Relaxed point defects in CdZnSi2As4 (I-4)

Each is one defect in a periodic cell, named by the atoms that it adds and removes. Nearby atoms may have rearranged, and its site needn't be the most stable one. Unless it was free, the lattice is the bulk crystal's, which may come from another functional.

One Zn vacancy (As32Cd8Si16Zn7), relaxed in r2SCAN:
63
Lattice="-11.5049 0 0 0 -11.5049 0 17.2574 17.2574 10.9695" pbc="T T T"
Si -8.648 -8.678 0.034
Si -2.857 -8.584 0.035
Cd -5.755 -5.751 0.004
Cd -5.749 -0.005 0.003
Cd -0.06 -5.844 0.104
Cd 0.061 0.088 0.105
As -7.342 -7.258 1.426
As 1.588 -4.266 1.42
As -4.163 -4.245 1.426
As -7.341 -1.511 1.425
As -1.588 -1.491 1.42
As -4.163 1.5 1.426
As -1.542 -7.389 1.6
As 1.542 1.634 1.602
Si -2.858 -5.774 2.715
Zn -5.752 -2.878 2.742
Zn 0 -2.879 2.737
Si 2.859 0.017 2.714
Zn -5.753 2.874 2.749
Si 2.858 -5.773 2.77
Si -2.857 0.016 2.771
As -1.241 1.333 3.884
As 1.242 4.415 3.884
As -1.373 -4.469 4.06
As 4.386 -4.467 4.06
As -4.385 -1.29 4.061
As 1.373 -1.288 4.059
As 4.365 1.286 4.066
As -4.364 4.461 4.066
Cd -2.787 2.813 5.382
Cd 2.786 2.934 5.382
Cd 2.879 -2.876 5.481
Si -0.047 0.018 5.45
Si 5.754 0.009 5.491
Si 0.048 5.73 5.451
Si 5.752 5.739 5.491
Cd -2.879 8.623 5.482
As 1.283 1.379 6.877
As 7.072 1.394 6.89
As 4.433 4.354 6.889
As 10.222 4.368 6.876
As 1.297 7.125 6.913
As 7.037 7.12 6.918
As 4.467 10.132 6.917
As 10.208 10.128 6.912
Si 5.752 2.874 8.228
Si 11.505 2.873 8.21
Zn 8.637 5.732 8.219
Zn 2.894 5.758 8.236
Si 5.752 8.626 8.246
Si 11.505 8.627 8.227
Zn 2.869 11.52 8.219
Zn 8.611 11.495 8.236
As 13.011 4.158 9.538
As 10.003 7.33 9.541
As 13.006 9.923 9.542
As 9.999 13.094 9.538
As 7.231 4.194 9.566
As 4.258 7.343 9.579
As 7.247 9.909 9.578
As 4.273 13.059 9.566
Si 8.617 14.38 10.964
Si 14.392 14.378 10.964

One Cd vacancy (As32Cd7Si16Zn8, net moment 1.3 μB), relaxed in r2SCAN:
63
Lattice="-11.5049 0 0 0 -11.5049 0 17.2574 17.2574 10.9695" pbc="T T T"
Si -8.667 -8.665 0.003
Cd -11.502 -5.753 0
Cd -5.75 -5.753 0
Si -2.834 -2.84 0.003
Cd -5.751 0 0
As -1.461 -1.341 1.214
As 1.465 1.341 1.214
As -7.357 -7.278 1.425
As -1.583 -7.262 1.431
As -4.143 -4.228 1.425
As 1.588 -4.243 1.431
As -7.341 -1.501 1.433
As -4.159 1.501 1.433
Si 2.868 -5.759 2.738
Si -2.863 -5.746 2.738
Zn -5.75 -2.869 2.748
Zn -0.034 -2.794 2.654
Si -2.829 -0.027 2.679
Si 2.833 0.027 2.679
Zn 0.039 2.793 2.655
Zn -5.751 2.868 2.748
As -1.358 -4.432 4.038
As -4.352 -1.284 4.05
As 1.374 -1.283 4.039
As -1.369 1.283 4.038
As 4.355 1.285 4.05
As 1.364 4.432 4.038
As 4.377 -4.474 4.055
As -4.372 4.473 4.055
Cd 2.871 -2.872 5.472
Si 0.002 0 5.475
Si 5.754 0 5.485
Cd -2.867 2.872 5.473
Cd 2.883 2.883 5.498
Si 0.003 5.752 5.485
Si 5.755 5.752 5.495
Cd 8.627 8.622 5.496
As 1.281 1.377 6.915
As 7.039 1.399 6.92
As 4.472 4.381 6.932
As 10.187 4.391 6.932
As 1.323 7.113 6.932
As 7.038 7.125 6.931
As 4.47 10.106 6.92
As 10.228 10.126 6.915
Si 11.5 2.886 8.232
Si 11.514 8.618 8.232
Zn 2.886 11.504 8.222
Zn 8.623 11.505 8.221
Si 5.782 2.921 8.291
Zn 8.548 5.716 8.315
Zn 2.961 5.789 8.316
Si 5.728 8.584 8.29
As 13.016 4.167 9.539
As 9.997 7.338 9.539
As 7.256 9.914 9.536
As 13.032 9.898 9.545
As 4.254 13.096 9.537
As 9.982 13.112 9.545
As 7.096 4.29 9.756
As 4.414 7.216 9.756
Si 14.42 8.589 10.967
Si 8.594 14.421 10.967
